Relaxed point defects in TaAlRbO3F3 (I212121)

Each is one defect in a periodic cell, named by the atoms that it adds and removes. Nearby atoms may have rearranged, and its site needn't be the most stable one. Unless it was free, the lattice is the bulk crystal's, which may come from another functional.

One interstitial He atom (Al2F6HeO6Rb2Ta2), relaxed in r2SCAN with the lattice free:
19
Lattice="7.0833 0 0 -3.5417 3.6071 -5.167 0 7.2192 0.0035" pbc="T T T"
F 0.043 8.989 -4.666
Rb 0.156 5.115 -4.177
F -2.125 7.659 -3.999
O -2.023 3.064 -3.905
F 2.184 3.084 -3.95
O 2.133 7.688 -3.92
O 3.577 5.38 -3.298
Ta 3.884 3.58 -2.604
He -0.108 7.19 -2.603
Ta 3.296 7.19 -2.603
O 3.577 1.78 -1.911
F 2.184 4.076 -1.259
O 5.061 4.096 -1.304
O 2.133 6.691 -1.285
F 4.959 6.72 -1.207
Rb 0.156 2.046 -1.032
F 0.043 5.391 -0.539
Al 5.356 5.338 -0.018
Al 1.814 5.435 -0.02
